Relaxed structures: Fm-3m SrS(100) on Pnma LaYO3(001)

6 cells of SrS(100) on 2 of LaYO3(001), with [011] along [010]; the film is strained by −0.4% and −4.9% in the plane and +1.0% along its normal. The learned potential PET-MAD placed the film on the substrate, for up to three pairs of terminations. DFT then relaxed up to 6 Å on each side of the interface, with the rest of the substrate held and the rest of the film rigid, and the same atoms of each slab alone.

The interface (28 La, 84 O, 36 S, 36 Sr and 28 Y atoms), relaxed in r2SCAN+rVV10:
212
Lattice="0 8.4871 0 -12.1492 0 0 0 0 50.4" pbc="T T F"
O -9.889 0.183 6.713
O -3.814 0.183 6.713
O -9.886 4.059 6.716
O -3.811 4.059 6.716
O -11.598 6.366 7.125
O -5.524 6.366 7.125
La -9.209 6.367 7.24
La -3.135 6.367 7.24
La -8.892 2.121 7.42
La -2.817 2.121 7.42
Y -11.924 4.265 7.575
Y -5.849 4.265 7.575
Y -11.925 8.466 7.575
Y -5.851 8.466 7.575
O -6.495 2.121 7.717
O -0.42 2.121 7.717
O -7.84 4.893 8.613
O -1.766 4.893 8.613
O -7.844 7.842 8.606
O -1.77 7.842 8.606
O -11.135 4.527 9.533
O -5.06 4.527 9.533
O -11.139 8.207 9.533
O -5.064 8.207 9.533
O -9.428 2.122 9.659
O -3.353 2.122 9.659
La -6.401 6.364 10.294
La -0.327 6.364 10.294
Y -9.078 4.263 10.39
Y -3.003 4.263 10.39
Y -9.079 8.466 10.391
Y -3.004 8.466 10.391
La -11.786 2.122 10.569
La -5.711 2.122 10.569
O -8.758 6.366 11.175
O -2.684 6.366 11.175
O -7.253 0.587 11.548
O -1.178 0.587 11.548
O -7.253 3.657 11.548
O -1.178 3.657 11.548
O -10.29 0.587 12.229
O -4.215 0.587 12.229
O -10.29 3.657 12.229
O -4.215 3.657 12.229
O -11.785 6.365 12.592
O -5.711 6.365 12.592
La -8.81 2.122 13.263
La -2.735 2.122 13.263
Y -6.075 0 13.356
Y 0 0 13.356
Y -6.075 4.244 13.356
Y 0 4.244 13.356
La -9.414 6.365 13.449
La -3.339 6.365 13.449
O -6.438 2.122 14.119
O -0.364 2.122 14.119
O -7.934 4.83 14.482
O -1.859 4.83 14.482
O -7.934 7.901 14.482
O -1.859 7.901 14.482
O -10.971 4.83 15.163
O -4.896 4.83 15.163
O -10.971 7.901 15.163
O -4.896 7.901 15.163
O -9.476 2.122 15.526
O -3.401 2.122 15.526
La -6.377 6.365 16.196
La -0.302 6.365 16.196
Y -9.112 0 16.29
Y -3.037 0 16.29
Y -9.112 4.244 16.29
Y -3.037 4.244 16.29
La -11.847 2.122 16.383
La -5.772 2.122 16.383
O -8.748 6.365 17.053
O -2.674 6.365 17.053
O -7.253 0.587 17.416
O -1.178 0.587 17.416
O -7.253 3.657 17.416
O -1.178 3.657 17.416
O -10.29 0.587 18.097
O -4.215 0.587 18.097
O -10.29 3.657 18.097
O -4.215 3.657 18.097
O -11.785 6.365 18.46
O -5.711 6.365 18.46
La -8.81 2.122 19.13
La -2.735 2.122 19.13
Y -6.075 0 19.223
Y 0 0 19.223
Y -6.075 4.244 19.223
Y 0 4.244 19.223
La -9.414 6.365 19.317
La -3.339 6.365 19.317
O -6.438 2.122 19.987
O -0.364 2.122 19.987
O -7.934 4.83 20.349
O -1.859 4.83 20.349
O -7.934 7.901 20.349
O -1.859 7.901 20.349
O -10.903 4.857 20.988
O -4.788 4.862 20.951
O -10.903 7.875 20.988
O -4.788 7.867 20.95
O -9.469 2.122 21.515
O -3.351 2.121 21.455
La -0.35 6.365 21.935
La -6.399 6.365 21.991
Y -3.049 0.006 22.161
Y -3.049 4.236 22.161
Y -9.122 4.263 22.209
Y -9.122 8.467 22.209
La -11.837 2.121 22.307
La -5.793 2.122 22.274
O -6.994 0.146 22.914
O -6.995 4.096 22.915
O -0.928 0.169 22.99
O -0.926 4.074 22.989
O -8.835 6.365 23.013
O -2.684 6.364 22.971
O -4.218 0.603 24.003
O -4.22 3.633 23.999
O -10.305 0.535 24.128
O -10.303 3.714 24.133
O -5.681 6.364 24.446
O -6.818 2.12 24.794
Y -6.196 0.018 24.879
Y -6.194 4.223 24.88
Y -0.227 4.262 24.971
O -11.644 6.365 25.043
Y -0.225 8.47 24.972
O -0.605 2.122 25.091
La -3.333 6.366 25.148
La -9.254 6.36 25.28
La -9.004 2.121 25.404
La -2.964 2.12 25.365
O -2.26 4.453 26.008
O -2.257 8.275 26.01
O -8.043 4.448 26.061
O -8.046 8.276 26.059
S -5.024 2.117 27.836
S -5.072 6.361 28.072
Sr -7.227 4.281 28.336
Sr -7.228 8.44 28.335
Sr -2.961 4.288 28.392
Sr -2.96 8.435 28.393
S -9.237 2.117 28.495
S -1.028 2.117 28.616
S -9.264 6.36 28.62
S -0.982 6.36 28.733
Sr -11.217 4.247 28.772
Sr -11.217 8.473 28.771
Sr -5.112 6.36 31.443
S -7.118 0.002 31.475
Sr -5.108 2.116 31.495
S -7.118 4.231 31.475
S -3.122 4.236 31.526
S -3.122 8.483 31.526
S -11.18 0.008 31.647
Sr -9.138 2.116 31.562
Sr -1.1 2.116 31.58
S -11.18 4.225 31.648
Sr -9.143 6.36 31.577
Sr -1.091 6.36 31.618
S -9.167 2.116 34.585
S -5.117 2.116 34.585
S -1.068 2.116 34.585
Sr -11.192 4.238 34.585
Sr -7.142 4.238 34.585
Sr -3.092 4.238 34.585
S -9.167 6.36 34.585
S -5.117 6.36 34.585
S -1.068 6.36 34.585
Sr -11.192 8.481 34.585
Sr -7.142 8.481 34.585
Sr -3.092 8.481 34.585
Sr -9.167 2.116 37.627
Sr -5.117 2.116 37.627
Sr -1.068 2.116 37.627
S -11.192 4.238 37.627
S -7.142 4.238 37.627
S -3.092 4.238 37.627
Sr -9.167 6.36 37.627
Sr -5.117 6.36 37.627
Sr -1.068 6.36 37.627
S -11.192 8.481 37.627
S -7.142 8.481 37.627
S -3.092 8.481 37.627
S -9.163 2.121 40.653
S -5.113 2.121 40.653
S -1.063 2.121 40.653
Sr -11.188 4.241 40.671
Sr -7.138 4.241 40.671
Sr -3.088 4.241 40.671
S -9.163 6.365 40.653
S -5.113 6.365 40.653
S -1.063 6.365 40.653
Sr -11.188 8.485 40.671
Sr -7.138 8.485 40.671
Sr -3.088 8.485 40.671
Sr -9.161 2.119 43.641
Sr -5.111 2.119 43.641
Sr -1.062 2.119 43.641
Sr -9.161 6.363 43.641
Sr -5.111 6.363 43.641
Sr -1.062 6.363 43.641
S -11.186 4.242 43.685
S -7.136 4.242 43.685
S -3.087 4.242 43.685
S -11.186 8.486 43.685
S -7.136 8.486 43.685
S -3.087 8.486 43.685

The strained slab of Fm-3m SrS(100) alone (36 S and 36 Sr atoms), relaxed in r2SCAN+rVV10:
72
Lattice="0 8.4871 0 -12.1492 0 0 0 0 28.8" pbc="T T F"
S -9.186 2.112 6.821
S -5.136 2.112 6.821
S -1.086 2.112 6.821
S -9.186 6.356 6.821
S -5.136 6.356 6.821
S -1.086 6.356 6.821
Sr -11.21 4.233 6.866
Sr -7.16 4.233 6.866
Sr -3.111 4.233 6.866
Sr -11.21 8.477 6.866
Sr -7.16 8.477 6.866
Sr -3.111 8.477 6.866
Sr -9.19 2.111 9.835
Sr -5.14 2.111 9.835
Sr -1.09 2.111 9.835
Sr -9.19 6.355 9.835
Sr -5.14 6.355 9.835
Sr -1.09 6.355 9.835
S -11.215 4.234 9.853
S -7.165 4.234 9.853
S -3.116 4.234 9.853
S -11.215 8.478 9.853
S -7.165 8.478 9.853
S -3.116 8.478 9.853
S -9.191 2.109 12.878
S -5.141 2.109 12.878
S -1.091 2.109 12.878
Sr -11.216 4.231 12.878
Sr -7.166 4.231 12.878
Sr -3.116 4.231 12.878
S -9.191 6.353 12.878
S -5.141 6.353 12.878
S -1.091 6.353 12.878
Sr -11.216 8.475 12.878
Sr -7.166 8.475 12.878
Sr -3.116 8.475 12.878
Sr -9.191 2.109 15.92
Sr -5.141 2.109 15.92
Sr -1.091 2.109 15.92
S -11.216 4.231 15.92
S -7.166 4.231 15.92
S -3.116 4.231 15.92
Sr -9.191 6.353 15.92
Sr -5.141 6.353 15.92
Sr -1.091 6.353 15.92
S -11.216 8.475 15.92
S -7.166 8.475 15.92
S -3.116 8.475 15.92
S -9.186 2.114 18.946
S -5.137 2.114 18.946
S -1.087 2.114 18.946
S -9.186 6.358 18.946
S -5.137 6.358 18.946
S -1.087 6.358 18.946
Sr -11.212 4.234 18.964
Sr -7.162 4.234 18.964
Sr -3.112 4.234 18.964
Sr -11.212 8.478 18.964
Sr -7.162 8.478 18.964
Sr -3.112 8.478 18.964
Sr -9.185 2.112 21.934
Sr -5.135 2.112 21.934
Sr -1.085 2.112 21.934
Sr -9.185 6.356 21.934
Sr -5.135 6.356 21.934
Sr -1.085 6.356 21.934
S -11.21 4.235 21.979
S -7.16 4.235 21.979
S -3.11 4.235 21.979
S -11.21 8.479 21.979
S -7.16 8.479 21.979
S -3.11 8.479 21.979
